Relaxed structures from a DFT study of a free-standing (100) film of 5 cation layers cut from rock salt (Fm-3m) ZnO; bare

They can include metastable forms, forms that only their symmetry keeps from distorting, and reference structures, such as a clean host or a free molecule. Many lattices were held, and may come from another functional. Learned potentials proposed many of the starting structures, and made any amorphous part.

A film (5 O and 5 Zn atoms), relaxed in r2SCAN+rVV10:
10
Lattice="3.0118 0 0 0 3.0118 0 0 0 22.5" pbc="T T F"
Zn 1.515 1.499 7.024
O 0.009 3.004 6.978
O 1.515 1.498 9.128
Zn 0.008 3.005 9.115
Zn 1.514 1.499 11.25
O 0.009 3.003 11.25
O 1.515 1.497 13.372
Zn 0.008 3.004 13.385
Zn 1.514 1.497 15.476
O 0.009 3.003 15.522
